Relaxed point defects in PtSe (P42/mmc)

Each is one defect in a periodic cell, named by the atoms that it adds and removes. Nearby atoms may have rearranged, and its site needn't be the most stable one. Unless it was free, the lattice is the bulk crystal's, which may come from another functional.

One Se vacancy (Pt24Se23), loosely relaxed in r2SCAN:
47
Lattice="3.6691 7.3381 -6.4322 3.6691 7.3381 6.4322 11.0072 0 0" pbc="T T T"
Se 7.322 7.336 -4.827
Se 11.047 7.333 -4.837
Pt 12.926 7.316 -3.293
Pt 5.465 7.336 -3.237
Pt 9.191 7.336 -3.224
Pt 5.512 11.025 -3.197
Se 3.674 7.33 -1.666
Se 11.08 7.288 -1.651
Se 11.001 3.554 -1.568
Se 3.673 3.662 -1.61
Se 7.321 3.674 -1.607
Se 7.309 7.392 -1.636
Se 11.018 11.005 -1.606
Se 14.668 11.006 -1.613
Se 7.331 11.129 -1.566
Pt 10.98 1.722 0.046
Pt 3.69 1.837 0.005
Pt 7.306 1.838 -0.006
Pt 11.038 5.426 -0.013
Pt 3.66 5.511 -0.022
Pt 7.32 5.543 -0.02
Pt 11.035 9.13 -0.03
Pt 14.677 9.157 -0.028
Pt 7.314 9.262 -0.004
Pt 11.042 12.837 0
Pt 14.668 12.832 -0.001
Pt 7.258 12.965 0.072
Se 11.01 3.581 1.621
Se 3.675 3.69 1.615
Se 7.324 3.685 1.598
Se 3.671 7.336 1.6
Se 11.019 7.292 1.577
Se 7.312 7.387 1.589
Se 11.014 10.984 1.597
Se 14.67 10.974 1.611
Se 7.316 11.1 1.629
Pt 5.5 3.734 3.237
Pt 9.171 3.675 3.21
Pt 9.167 7.326 3.189
Pt 12.84 7.327 3.215
Pt 5.493 7.356 3.234
Pt 5.486 10.95 3.24
Pt 9.173 11.011 3.206
Pt 12.839 10.953 3.235
Se 7.352 7.34 4.824
Se 10.993 7.329 4.816
Se 14.655 7.336 4.85

One Se vacancy (Pt24Se23, charge -2), loosely relaxed in r2SCAN:
47
Lattice="3.6691 7.3381 -6.4322 3.6691 7.3381 6.4322 11.0072 0 0" pbc="T T T"
Se 6.97 7.331 -4.788
Se 10.954 7.325 -4.793
Pt 4.231 7.355 -4.411
Pt 1.885 3.721 -3.193
Pt 5.573 3.666 -3.159
Pt 9.002 7.333 -3.201
Pt 12.838 7.306 -3.201
Pt 12.902 10.942 -3.186
Pt 5.578 11.049 -3.167
Pt 9.227 11.006 -3.193
Se 3.731 7.322 -1.744
Se 11.057 3.603 -1.571
Se 3.712 3.667 -1.58
Se 7.429 3.68 -1.565
Se 10.924 7.303 -1.63
Se 11.054 10.983 -1.582
Se 14.735 10.999 -1.587
Se 7.243 7.378 -1.54
Se 7.421 11.079 -1.549
Pt 3.588 1.822 0.035
Pt 7.38 1.829 0.027
Pt 3.703 5.516 -0.017
Pt 7.473 5.537 0.043
Pt 10.975 5.457 0.014
Pt 10.989 9.139 0.022
Pt 14.728 9.144 -0.029
Pt 10.941 12.846 0.02
Pt 14.673 12.829 0.022
Pt 11.168 1.751 0.064
Pt 7.449 9.224 0.051
Pt 7.518 12.932 0.076
Se 11.081 3.606 1.646
Se 3.715 3.691 1.626
Se 7.405 3.656 1.63
Se 3.695 7.333 1.595
Se 11.025 7.303 1.632
Se 7.394 7.371 1.635
Se 11.044 11.002 1.635
Se 14.731 10.981 1.612
Se 7.427 11.087 1.66
Pt 5.529 7.346 3.226
Pt 12.883 7.31 3.249
Pt 12.908 10.985 3.234
Pt 9.204 7.341 3.261
Se 3.737 7.336 4.881
Se 7.335 7.341 4.856
Se 11.046 7.331 4.864

One Se vacancy (Pt24Se23, charge -1, atomic moments summing to 0.9 μB), loosely relaxed in r2SCAN:
47
Lattice="3.6691 7.3381 -6.4322 3.6691 7.3381 6.4322 11.0072 0 0" pbc="T T T"
Se 6.983 7.325 -4.788
Se 10.951 7.323 -4.785
Pt 4.114 7.378 -4.512
Pt 5.577 3.638 -3.168
Pt 1.892 3.698 -3.188
Pt 8.988 7.337 -3.185
Pt 12.844 7.281 -3.16
Pt 9.229 11.014 -3.185
Pt 12.906 10.954 -3.194
Se 3.705 7.317 -1.686
Se 11.048 3.629 -1.585
Se 3.731 3.664 -1.578
Se 7.421 3.676 -1.565
Se 10.91 7.319 -1.627
Se 7.403 11.049 -1.557
Se 11.068 10.992 -1.587
Se 14.735 11.004 -1.586
Se 7.209 7.368 -1.542
Pt 3.61 1.819 0.038
Pt 7.397 1.828 0.034
Pt 11.192 1.788 0.043
Pt 3.713 5.507 -0.002
Pt 7.434 5.531 0.042
Pt 10.988 5.471 0.007
Pt 11.008 9.148 0.015
Pt 7.422 9.207 0.049
Pt 14.707 9.151 -0.019
Pt 10.962 12.844 0.024
Pt 14.7 12.833 0.025
Pt 7.512 12.9 0.061
Se 11.091 3.634 1.642
Se 3.715 3.68 1.636
Se 7.402 3.658 1.633
Se 3.707 7.336 1.607
Se 11.044 7.313 1.632
Se 7.397 7.363 1.634
Se 11.054 10.996 1.634
Se 14.73 10.987 1.615
Se 7.429 11.064 1.659
Pt 5.542 7.338 3.231
Pt 12.902 10.983 3.234
Pt 1.904 3.73 3.261
Pt 9.217 7.341 3.254
Pt 12.892 7.334 3.252
Se 3.747 7.334 4.88
Se 7.354 7.337 4.855
Se 11.053 7.334 4.864

One Se vacancy (Pt24Se23), relaxed in HSE06:
47
Lattice="3.6691 7.3381 -6.4322 3.6691 7.3381 6.4322 11.0072 0 0" pbc="T T T"
Se 7.32 7.338 -4.826
Se 11.053 7.332 -4.837
Pt 12.921 7.314 -3.276
Pt 5.499 3.678 -3.222
Pt 5.468 7.336 -3.228
Pt 9.192 7.333 -3.233
Pt 16.513 11.022 -3.2
Se 3.676 7.331 -1.653
Se 11.004 3.563 -1.576
Se 3.67 3.663 -1.608
Se 7.321 3.671 -1.607
Se 11.07 7.292 -1.647
Se 7.317 7.387 -1.636
Se 11.017 11.005 -1.605
Se 14.667 11.004 -1.612
Se 7.33 11.119 -1.572
Pt 10.984 1.73 0.032
Pt 3.686 1.837 0.006
Pt 7.317 1.838 -0.003
Pt 11.032 5.428 -0.01
Pt 3.664 5.508 -0.016
Pt 7.315 5.539 -0.02
Pt 11.032 9.134 -0.025
Pt 14.673 9.16 -0.021
Pt 7.309 9.257 -0.003
Pt 11.036 12.839 0
Pt 14.673 12.832 -0.001
Pt 7.276 12.957 0.055
Se 11.008 3.586 1.618
Se 3.672 3.688 1.616
Se 7.326 3.685 1.599
Se 3.669 7.337 1.602
Se 11.014 7.295 1.58
Se 7.32 7.382 1.589
Se 11.008 10.987 1.599
Se 14.67 10.979 1.612
Se 7.321 11.096 1.624
Pt 5.502 3.721 3.235
Pt 9.171 3.671 3.211
Pt 9.167 7.332 3.196
Pt 12.837 7.325 3.213
Pt 5.498 7.352 3.225
Pt 5.493 10.959 3.234
Pt 12.835 10.956 3.231
Se 7.346 7.342 4.825
Se 10.996 7.33 4.819
Se 14.659 7.337 4.839

One Se vacancy (Pt24Se23, charge -1, atomic moments summing to 0.9 μB), loosely relaxed in HSE06:
47
Lattice="3.6691 7.3381 -6.4322 3.6691 7.3381 6.4322 11.0072 0 0" pbc="T T T"
Se 7.015 7.327 -4.814
Se 10.96 7.322 -4.791
Pt 4.103 7.375 -4.52
Pt 1.894 3.717 -3.196
Pt 5.575 3.667 -3.164
Pt 9.232 3.651 -3.2
Pt 9.004 7.33 -3.196
Pt 12.907 10.944 -3.191
Pt 5.576 11.043 -3.169
Pt 9.23 11.004 -3.191
Pt 12.823 7.301 -3.145
Se 3.667 7.325 -1.652
Se 11.057 3.636 -1.587
Se 3.72 3.676 -1.582
Se 7.421 3.674 -1.564
Se 10.906 7.313 -1.614
Se 7.414 11.044 -1.558
Se 11.062 10.984 -1.588
Se 14.734 10.997 -1.583
Se 7.249 7.362 -1.522
Pt 3.611 1.826 0.023
Pt 7.386 1.824 0.031
Pt 11.193 1.792 0.026
Pt 3.691 5.508 0.008
Pt 11.001 5.468 0.02
Pt 11.001 9.147 0.022
Pt 14.699 9.156 0
Pt 10.964 12.842 0.009
Pt 14.696 12.834 0.023
Pt 7.515 12.899 0.041
Pt 7.451 5.52 0.052
Pt 7.45 9.208 0.059
Se 7.405 3.647 1.637
Se 11.092 3.621 1.642
Se 3.716 3.674 1.632
Se 3.697 7.335 1.616
Se 11.036 7.313 1.637
Se 7.4 7.357 1.635
Se 11.047 11.004 1.63
Se 14.733 10.997 1.619
Se 7.431 11.078 1.656
Pt 5.543 7.333 3.222
Pt 9.211 7.34 3.258
Pt 12.885 7.334 3.252
Se 7.347 7.339 4.849
Se 3.745 7.337 4.865
Se 11.048 7.332 4.861

One Se vacancy (Pt24Se23, charge -2), loosely relaxed in HSE06:
47
Lattice="3.6691 7.3381 -6.4322 3.6691 7.3381 6.4322 11.0072 0 0" pbc="T T T"
Se 7.032 7.331 -4.803
Se 10.97 7.327 -4.801
Pt 4.179 7.351 -4.437
Pt 1.886 3.717 -3.191
Pt 5.569 3.697 -3.166
Pt 9.237 3.66 -3.197
Pt 9.027 7.338 -3.198
Pt 12.835 7.315 -3.187
Pt 12.899 10.932 -3.189
Pt 5.577 11.009 -3.174
Pt 9.228 11.003 -3.19
Se 3.71 7.325 -1.71
Se 11.054 3.611 -1.572
Se 3.714 3.676 -1.582
Se 7.421 3.689 -1.568
Se 10.933 7.308 -1.616
Se 11.056 10.98 -1.582
Se 14.732 10.989 -1.589
Se 7.413 11.059 -1.553
Se 7.26 7.374 -1.535
Pt 3.641 1.821 0.026
Pt 7.377 1.83 0.023
Pt 3.683 5.518 -0.006
Pt 7.457 5.536 0.047
Pt 10.998 5.46 0.021
Pt 10.997 9.142 0.027
Pt 14.699 9.145 -0.016
Pt 10.974 12.847 0.012
Pt 14.696 12.83 0.018
Pt 11.127 1.755 0.052
Pt 7.459 9.215 0.056
Pt 7.47 12.924 0.061
Se 11.078 3.602 1.644
Se 3.721 3.679 1.626
Se 7.4 3.655 1.632
Se 3.689 7.336 1.609
Se 11.03 7.304 1.635
Se 7.389 7.367 1.638
Se 11.05 11.012 1.632
Se 14.733 10.988 1.615
Se 7.418 11.089 1.658
Pt 5.527 7.343 3.233
Pt 9.203 7.333 3.256
Pt 12.88 7.33 3.25
Se 3.723 7.337 4.879
Se 7.345 7.339 4.851
Se 11.043 7.331 4.859

One Pt vacancy (Pt23Se24), loosely relaxed in r2SCAN:
47
Lattice="3.6691 7.3381 -6.4322 3.6691 7.3381 6.4322 11.0072 0 0" pbc="T T T"
Se 7.342 7.327 -4.823
Se 11.011 7.336 -4.814
Se 14.679 7.514 -4.759
Pt 5.502 3.724 -3.226
Pt 5.502 7.345 -3.199
Pt 9.175 7.296 -3.205
Pt 12.847 7.31 -3.19
Pt 12.835 10.968 -3.194
Se 11.006 3.493 -1.67
Se 3.665 3.675 -1.617
Se 7.336 3.682 -1.608
Se 10.991 7.188 -1.578
Se 3.673 7.332 -1.599
Se 7.353 7.391 -1.586
Se 10.985 10.957 -1.579
Se 14.659 11.021 -1.59
Se 7.355 11.167 -1.576
Pt 3.695 1.836 0.007
Pt 7.307 1.836 -0.007
Pt 10.983 5.243 -0.001
Pt 3.687 5.499 -0.005
Pt 7.339 5.534 -0.001
Pt 10.977 9.057 0.004
Pt 14.685 9.174 0
Pt 7.361 9.292 -0.002
Pt 11.005 12.814 0.001
Pt 14.664 12.849 0.006
Pt 7.361 13.105 0.002
Se 3.665 3.689 1.619
Se 7.333 3.672 1.604
Se 10.992 7.18 1.577
Se 3.686 7.327 1.591
Se 7.36 7.39 1.58
Se 10.994 10.958 1.588
Se 14.673 11.015 1.6
Se 7.355 11.161 1.579
Se 11.01 3.515 1.683
Pt 5.502 3.712 3.226
Pt 12.827 3.769 3.249
Pt 12.858 7.227 3.187
Pt 9.174 7.303 3.207
Pt 5.51 7.384 3.195
Pt 12.845 10.997 3.201
Pt 16.506 11.033 3.19
Se 7.343 7.337 4.829
Se 11.01 7.321 4.813
Se 14.675 7.494 4.751

One Pt vacancy (Pt23Se24, charge +2), loosely relaxed in r2SCAN:
47
Lattice="3.6691 7.3381 -6.4322 3.6691 7.3381 6.4322 11.0072 0 0" pbc="T T T"
Se 7.393 7.288 -4.825
Se 11.007 7.357 -4.812
Pt 5.414 7.58 -3.422
Pt 12.822 3.744 -3.257
Pt 9.156 3.697 -3.231
Pt 9.164 7.292 -3.18
Pt 12.809 7.365 -3.161
Pt 12.842 10.943 -3.21
Se 11.005 3.52 -1.673
Se 14.67 7.422 -1.673
Se 3.631 3.689 -1.624
Se 7.304 3.669 -1.618
Se 10.998 7.238 -1.596
Se 7.228 7.356 -1.64
Se 10.993 10.971 -1.602
Se 7.339 11.062 -1.61
Se 14.654 11.057 -1.583
Pt 11.009 5.322 -0.056
Pt 3.766 5.557 -0.06
Pt 7.495 12.876 -0.081
Pt 3.522 1.851 0.041
Pt 7.295 1.851 -0.004
Pt 7.223 5.522 -0.023
Pt 11.011 9.089 -0.024
Pt 7.258 9.226 -0.027
Pt 14.683 9.205 -0.014
Pt 10.936 12.806 -0.002
Pt 14.614 12.868 0.011
Se 1.006 1.268 0.942
Se 7.322 3.676 1.594
Se 3.666 3.786 1.61
Se 10.975 7.23 1.573
Se 7.292 7.376 1.574
Se 14.662 7.358 1.579
Se 10.972 10.946 1.591
Se 14.649 11.035 1.6
Se 7.353 11.071 1.581
Se 11.024 3.655 1.683
Pt 5.496 3.684 3.218
Pt 12.812 7.225 3.204
Pt 5.464 7.4 3.205
Pt 9.14 7.377 3.191
Pt 9.148 10.91 3.205
Pt 12.832 3.921 3.258
Se 7.295 7.342 4.814
Se 10.964 7.341 4.815
Se 14.651 7.292 4.777

One Pt vacancy (Pt23Se24, charge +1, atomic moments summing to 0.9 μB), relaxed in r2SCAN:
47
Lattice="3.6691 7.3381 -6.4322 3.6691 7.3381 6.4322 11.0072 0 0" pbc="T T T"
Se 11.001 7.372 -4.852
Se 7.357 7.364 -4.849
Se 14.678 7.567 -4.79
Pt 5.495 3.759 -3.266
Pt 9.182 7.321 -3.224
Pt 5.501 7.399 -3.238
Pt 12.842 7.414 -3.231
Pt 12.83 10.924 -3.231
Se 11.006 3.507 -1.7
Se 3.674 3.706 -1.641
Se 7.319 3.714 -1.642
Se 11.007 7.21 -1.602
Se 7.344 7.424 -1.615
Se 14.678 7.38 -1.631
Se 10.998 10.99 -1.602
Se 14.666 11.036 -1.625
Se 7.348 11.209 -1.606
Pt 3.739 1.871 -0.018
Pt 7.262 1.867 -0.043
Pt 11.004 5.258 -0.028
Pt 3.683 5.54 -0.033
Pt 7.331 5.566 -0.031
Pt 11.025 9.082 -0.027
Pt 14.681 9.208 -0.027
Pt 7.326 9.331 -0.034
Pt 11.02 12.848 -0.023
Pt 14.66 12.875 -0.029
Pt 7.343 13.153 -0.029
Se 10.994 7.206 1.546
Se 7.346 7.425 1.545
Se 7.338 11.202 1.544
Se 3.688 3.725 1.59
Se 7.324 3.694 1.569
Se 14.692 7.375 1.567
Se 11.002 10.987 1.557
Se 14.674 11.04 1.573
Se 11.013 3.524 1.654
Pt 5.513 3.759 3.207
Pt 12.838 3.756 3.206
Pt 9.163 7.321 3.168
Pt 12.847 7.321 3.162
Pt 5.515 7.469 3.175
Pt 5.502 11.005 3.171
Pt 12.843 11.006 3.18
Se 14.669 7.547 4.72
Se 7.352 7.379 4.806
Se 10.991 7.353 4.781

One Pt vacancy (Pt23Se24, charge +1, atomic moments summing to 0.8 μB), relaxed in HSE06:
47
Lattice="3.6691 7.3381 -6.4322 3.6691 7.3381 6.4322 11.0072 0 0" pbc="T T T"
Se 7.354 7.376 -4.851
Se 11.004 7.365 -4.845
Se 14.673 7.572 -4.758
Pt 5.5 3.761 -3.263
Pt 9.176 7.318 -3.229
Pt 5.51 7.425 -3.227
Pt 12.837 7.382 -3.215
Pt 12.825 10.95 -3.219
Se 11.01 3.502 -1.732
Se 3.674 3.711 -1.646
Se 7.324 3.7 -1.641
Se 10.994 7.196 -1.6
Se 7.352 7.428 -1.61
Se 14.681 7.378 -1.624
Se 10.99 10.99 -1.602
Se 14.665 11.031 -1.62
Se 7.351 11.218 -1.601
Pt 3.72 1.875 -0.025
Pt 7.285 1.862 -0.033
Pt 11.006 5.231 -0.026
Pt 3.679 5.537 -0.03
Pt 7.332 5.564 -0.035
Pt 11.007 9.074 -0.028
Pt 14.679 9.206 -0.027
Pt 7.345 9.34 -0.031
Pt 11.01 12.849 -0.024
Pt 14.668 12.875 -0.03
Pt 7.341 13.182 -0.032
Se 10.993 7.197 1.542
Se 7.354 7.424 1.544
Se 7.349 11.219 1.542
Se 3.678 3.717 1.59
Se 7.328 3.695 1.572
Se 14.687 7.379 1.563
Se 10.994 10.986 1.552
Se 14.673 11.037 1.566
Se 11.008 3.517 1.685
Pt 12.844 3.712 3.218
Pt 5.507 3.765 3.202
Pt 9.17 7.314 3.171
Pt 12.839 7.362 3.155
Pt 5.52 7.455 3.161
Pt 12.836 10.986 3.167
Pt 16.515 11.035 3.158
Se 14.674 7.556 4.689
Se 7.35 7.38 4.801
Se 10.998 7.359 4.783

One Pt vacancy (Pt23Se24), relaxed in HSE06:
47
Lattice="3.6691 7.3381 -6.4322 3.6691 7.3381 6.4322 11.0072 0 0" pbc="T T T"
Se 7.338 7.338 -4.821
Se 11.014 7.331 -4.811
Se 14.677 7.51 -4.732
Pt 12.841 3.718 -3.254
Pt 5.503 3.712 -3.225
Pt 9.174 7.298 -3.206
Pt 12.844 7.29 -3.178
Pt 5.508 7.354 -3.184
Pt 12.83 10.978 -3.179
Se 11.008 3.499 -1.699
Se 3.662 3.678 -1.62
Se 7.339 3.67 -1.61
Se 10.985 7.172 -1.575
Se 3.674 7.332 -1.592
Se 7.361 7.392 -1.579
Se 10.98 10.96 -1.572
Se 14.665 11.017 -1.588
Se 7.358 11.174 -1.574
Pt 3.676 1.838 0.002
Pt 7.323 1.833 -0.001
Pt 10.985 5.222 0.004
Pt 3.685 5.497 -0.002
Pt 7.346 5.529 -0.004
Pt 10.971 9.047 0.001
Pt 14.681 9.174 0.001
Pt 7.374 9.301 0
Pt 10.992 12.819 0.005
Pt 14.667 12.85 0.002
Pt 7.362 13.126 -0.003
Se 3.664 3.684 1.62
Se 7.339 3.67 1.608
Se 10.988 7.173 1.575
Se 3.68 7.33 1.589
Se 7.366 7.387 1.574
Se 10.986 10.956 1.581
Se 14.672 11.017 1.593
Se 7.362 11.176 1.576
Se 11.004 3.511 1.708
Pt 5.503 3.715 3.227
Pt 9.174 7.299 3.207
Pt 12.849 7.267 3.179
Pt 5.515 7.368 3.179
Pt 12.839 10.995 3.187
Pt 12.834 3.739 3.255
Se 14.68 7.498 4.725
Se 7.337 7.339 4.826
Se 11.013 7.326 4.813

One Pt vacancy (Pt23Se24, charge -1, atomic moments summing to 0.8 μB), relaxed in HSE06:
47
Lattice="3.6691 7.3381 -6.4322 3.6691 7.3381 6.4322 11.0072 0 0" pbc="T T T"
Se 7.331 7.331 -4.82
Se 11.024 7.329 -4.813
Se 14.681 7.454 -4.771
Pt 5.507 3.675 -3.212
Pt 12.839 3.725 -3.237
Pt 5.503 7.321 -3.19
Pt 9.177 7.325 -3.214
Pt 12.852 7.276 -3.186
Pt 12.845 11.019 -3.184
Se 11.009 3.547 -1.653
Se 3.661 3.674 -1.611
Se 7.352 3.671 -1.605
Se 10.99 7.226 -1.586
Se 3.675 7.326 -1.597
Se 7.359 7.374 -1.589
Se 10.988 10.97 -1.583
Se 14.673 11.017 -1.594
Se 7.359 11.113 -1.586
Pt 3.675 1.831 0.004
Pt 7.34 1.834 0.004
Pt 10.977 5.333 0.005
Pt 3.689 5.497 0.002
Pt 7.366 5.523 0
Pt 10.968 9.086 0.005
Pt 14.683 9.171 0.004
Pt 7.386 9.255 0.003
Pt 10.988 12.818 0.008
Pt 14.665 12.844 0.005
Pt 7.373 13.007 0.003
Se 3.661 3.677 1.618
Se 7.353 3.674 1.611
Se 10.993 7.227 1.593
Se 3.681 7.326 1.602
Se 7.366 7.371 1.591
Se 10.995 10.967 1.597
Se 14.678 11.016 1.605
Se 7.362 11.114 1.594
Se 11.006 3.557 1.668
Pt 5.505 3.678 3.219
Pt 12.834 3.737 3.246
Pt 5.509 7.325 3.193
Pt 9.178 7.324 3.221
Pt 12.858 7.266 3.193
Pt 12.85 11.022 3.198
Se 7.332 7.329 4.83
Se 11.023 7.326 4.821
Se 14.685 7.446 4.772

One Pt vacancy (Pt23Se24, charge -2), relaxed in HSE06:
47
Lattice="3.6691 7.3381 -6.4322 3.6691 7.3381 6.4322 11.0072 0 0" pbc="T T T"
Se 7.323 7.329 -4.827
Se 11.025 7.335 -4.822
Se 14.683 7.416 -4.822
Pt 5.504 3.668 -3.207
Pt 9.183 3.718 -3.229
Pt 12.832 3.737 -3.229
Pt 5.496 7.293 -3.205
Pt 9.175 7.339 -3.226
Pt 12.855 7.276 -3.205
Se 11.004 3.594 -1.612
Se 3.654 3.676 -1.611
Se 7.356 3.681 -1.607
Se 3.671 7.327 -1.612
Se 10.993 7.283 -1.603
Se 7.355 7.361 -1.603
Se 10.989 10.988 -1.601
Se 14.675 11.024 -1.609
Se 7.354 11.062 -1.604
Pt 3.661 1.832 -0.001
Pt 7.354 1.841 0
Pt 10.97 5.435 0.001
Pt 3.682 5.502 -0.002
Pt 7.369 5.522 -0.002
Pt 10.962 9.131 0
Pt 7.388 9.217 -0.001
Pt 14.679 9.175 -0.001
Pt 10.979 12.826 0.001
Pt 14.667 12.847 0.001
Pt 7.38 12.913 -0.002
Se 11.002 3.596 1.617
Se 3.655 3.678 1.609
Se 7.358 3.683 1.607
Se 3.674 7.326 1.608
Se 10.995 7.286 1.603
Se 7.361 7.36 1.599
Se 10.994 10.987 1.602
Se 14.677 11.023 1.611
Se 7.356 11.064 1.602
Pt 5.503 3.667 3.206
Pt 9.183 3.716 3.233
Pt 12.829 3.74 3.227
Pt 5.498 7.294 3.198
Pt 9.177 7.343 3.226
Pt 12.859 7.272 3.203
Se 7.321 7.327 4.825
Se 11.026 7.333 4.822
Se 14.686 7.414 4.814

One Pt vacancy (Pt23Se24, charge +2), loosely relaxed in HSE06:
47
Lattice="3.6691 7.3381 -6.4322 3.6691 7.3381 6.4322 11.0072 0 0" pbc="T T T"
Se 7.358 7.319 -4.832
Se 10.984 7.359 -4.812
Pt 5.416 7.639 -3.408
Pt 12.822 3.739 -3.264
Pt 9.14 7.309 -3.189
Pt 12.859 10.963 -3.205
Pt 12.771 7.372 -3.148
Se 11.012 3.536 -1.679
Se 14.639 7.426 -1.656
Se 3.629 3.706 -1.628
Se 7.312 3.669 -1.624
Se 7.22 7.343 -1.648
Se 10.969 7.252 -1.595
Se 7.36 10.997 -1.621
Se 11.008 10.986 -1.603
Se 14.674 11.045 -1.582
Pt 11.032 5.34 -0.054
Pt 7.402 12.807 -0.106
Pt 3.54 1.858 0.024
Pt 7.28 1.855 -0.002
Pt 7.26 5.51 -0.025
Pt 3.716 5.562 -0.048
Pt 10.996 9.102 -0.016
Pt 7.283 9.185 -0.018
Pt 14.665 9.208 -0.004
Pt 10.944 12.814 0
Pt 14.639 12.87 0.007
Se 1.009 1.359 0.931
Se 7.347 3.681 1.594
Se 3.678 3.769 1.602
Se 10.981 7.245 1.584
Se 7.301 7.347 1.587
Se 14.652 7.367 1.59
Se 7.348 11.034 1.581
Se 10.973 10.96 1.591
Se 14.654 11.037 1.597
Se 11.047 3.641 1.67
Pt 5.519 3.698 3.207
Pt 9.146 7.335 3.201
Pt 12.811 7.337 3.213
Pt 5.468 7.36 3.209
Pt 9.153 10.946 3.204
Pt 12.831 11.029 3.194
Pt 12.854 3.791 3.253
Se 3.652 7.254 4.782
Se 7.299 7.337 4.817
Se 10.973 7.356 4.819

One interstitial Pt atom (Pt25Se24), relaxed in r2SCAN:
49
Lattice="3.6691 7.3381 -6.4322 3.6691 7.3381 6.4322 11.0072 0 0" pbc="T T T"
Se 7.436 7.349 -4.794
Se 11.002 7.333 -4.815
Se 14.557 7.332 -4.787
Pt 5.505 3.709 -3.247
Pt 9.172 3.678 -3.222
Pt 5.494 7.346 -3.211
Pt 9.201 7.323 -3.175
Pt 12.79 7.337 -3.167
Pt 5.502 10.961 -3.247
Se 3.702 3.683 -1.619
Se 7.328 3.676 -1.617
Se 10.976 3.669 -1.61
Se 7.326 7.333 -1.606
Se 10.993 7.331 -1.562
Se 14.671 7.339 -1.605
Se 7.312 11.003 -1.618
Se 11.025 11.02 -1.606
Se 14.685 11.006 -1.626
Pt 1.833 0.067 0.011
Pt 7.329 1.843 -0.004
Pt 10.777 1.849 -0.012
Pt 3.9 1.867 -0.021
Pt 3.699 5.511 -0.002
Pt 7.297 5.502 -0.001
Pt 11.007 5.494 0.002
Pt 7.321 9.17 -0.004
Pt 11.008 9.184 -0.009
Pt 14.693 9.18 -0.009
Pt 7.156 12.815 0.013
Pt 11.181 12.832 0.005
Pt 14.705 12.837 -0.004
Se 3.704 3.674 1.607
Se 7.329 3.677 1.617
Se 10.979 3.661 1.602
Se 7.345 7.342 1.599
Se 11.023 7.346 1.557
Se 3.683 7.351 1.598
Se 7.308 10.997 1.612
Se 11.028 11.01 1.602
Se 14.685 11.006 1.608
Pt 5.506 3.71 3.236
Pt 9.169 3.675 3.214
Pt 9.224 7.337 3.163
Pt 5.516 7.354 3.203
Pt 12.817 7.354 3.168
Pt 5.499 10.962 3.24
Se 7.452 7.339 4.78
Se 11.017 7.342 4.807
Se 14.585 7.324 4.787

One interstitial Pt atom (Pt25Se24, charge +3, atomic moments summing to 0.9 μB), relaxed in HSE06:
49
Lattice="3.6691 7.3381 -6.4322 3.6691 7.3381 6.4322 11.0072 0 0" pbc="T T T"
Se 7.412 7.316 -4.915
Se 3.673 7.263 -4.83
Se 11.009 7.343 -4.823
Pt 5.535 8.865 -4.785
Pt 5.499 3.79 -3.236
Pt 9.145 7.34 -3.204
Pt 12.858 7.365 -3.194
Pt 9.178 10.983 -3.212
Pt 12.834 10.972 -3.211
Pt 5.488 6.863 -3.04
Se 3.657 3.711 -1.658
Se 10.986 3.677 -1.677
Se 7.346 3.683 -1.626
Se 10.996 7.333 -1.621
Se 7.323 11.005 -1.624
Se 11.006 10.989 -1.622
Se 14.677 11.032 -1.607
Se 7.363 7.286 -1.547
Se 14.64 7.309 -1.549
Pt 3.917 1.85 -0.133
Pt 10.831 1.85 -0.112
Pt 7.34 12.847 -0.062
Pt 10.995 12.838 -0.068
Pt 7.312 1.822 -0.026
Pt 3.608 5.489 -0.004
Pt 7.388 5.482 0.022
Pt 11.009 5.483 -0.047
Pt 7.288 9.17 -0.014
Pt 10.988 9.164 -0.019
Pt 14.753 9.174 -0.015
Pt 14.681 12.848 -0.005
Se 3.714 3.647 1.596
Se 7.336 3.634 1.61
Se 10.963 3.669 1.591
Se 3.676 7.336 1.591
Se 7.342 7.338 1.595
Se 11.01 7.319 1.566
Se 7.331 11.03 1.569
Se 11.001 11.024 1.57
Se 14.671 11.005 1.58
Pt 12.832 3.776 3.223
Pt 9.186 7.311 3.168
Pt 12.839 7.319 3.171
Pt 5.507 7.384 3.187
Pt 5.496 10.95 3.177
Pt 12.834 11.012 3.177
Se 7.373 7.332 4.745
Se 11.007 7.318 4.793
Se 14.653 7.34 4.758

One interstitial Pt atom (Pt25Se24, charge +2), loosely relaxed in HSE06:
49
Lattice="3.6691 7.3381 -6.4322 3.6691 7.3381 6.4322 11.0072 0 0" pbc="T T T"
Se 7.4 7.331 -4.913
Se 14.662 7.313 -4.858
Pt 5.535 8.895 -4.944
Se 11.009 7.334 -4.818
Pt 5.505 3.742 -3.249
Pt 9.139 7.33 -3.198
Pt 12.86 7.348 -3.186
Pt 9.175 10.961 -3.207
Pt 12.836 10.984 -3.214
Pt 5.488 7.015 -3.03
Se 3.683 3.709 -1.659
Se 10.981 3.691 -1.672
Se 7.344 3.676 -1.628
Se 10.997 7.33 -1.621
Se 7.323 10.998 -1.614
Se 11.009 10.99 -1.622
Se 14.673 11.02 -1.604
Se 7.348 7.287 -1.54
Se 14.648 7.302 -1.541
Pt 3.979 1.847 -0.139
Pt 10.746 1.858 -0.114
Pt 11.003 12.839 -0.062
Pt 7.332 1.815 -0.026
Pt 3.624 5.484 0.005
Pt 7.381 5.476 0.027
Pt 10.998 5.492 -0.043
Pt 7.302 9.164 0
Pt 10.998 9.166 -0.022
Pt 14.721 9.168 -0.002
Pt 7.34 12.844 -0.047
Pt 14.675 12.842 -0.003
Se 3.71 3.636 1.594
Se 7.334 3.627 1.613
Se 10.968 3.674 1.586
Se 3.676 7.329 1.602
Se 7.339 7.329 1.603
Se 11.012 7.324 1.566
Se 7.337 11.025 1.577
Se 11.003 11.017 1.568
Se 14.68 11.008 1.587
Pt 12.832 3.745 3.232
Pt 9.188 7.292 3.167
Pt 12.837 7.29 3.174
Pt 5.508 7.381 3.2
Pt 5.504 10.958 3.187
Pt 12.837 11.023 3.176
Se 7.386 7.329 4.751
Se 11.008 7.31 4.793
Se 14.638 7.336 4.767
